Relaxed surfaces of NaAlSi (P4/nmm)

Miller indices refer to the conventional cell with roughly a = 4.1 Å, c = 7.3 Å. A slab's termination, or an adsorbate's site, needn't be the most stable one. Unless it was free, the lattice is the bulk crystal's, which may come from another functional.

A (001) slab (4 Al, 4 Na and 4 Si atoms), relaxed in r2SCAN:
12
Lattice="4.1073 0 0 0 4.1073 0 0 0 27.4587" pbc="T T F"
Na 3.08 3.08 7.461
Si 1.027 1.027 8.526
Al 3.08 1.027 10.066
Al 1.027 3.08 10.066
Si 3.08 3.08 11.592
Na 1.027 1.027 12.72
Na 3.08 3.08 14.738
Si 1.027 1.027 15.867
Al 3.08 1.027 17.393
Al 1.027 3.08 17.393
Si 3.08 3.08 18.933
Na 1.027 1.027 19.997
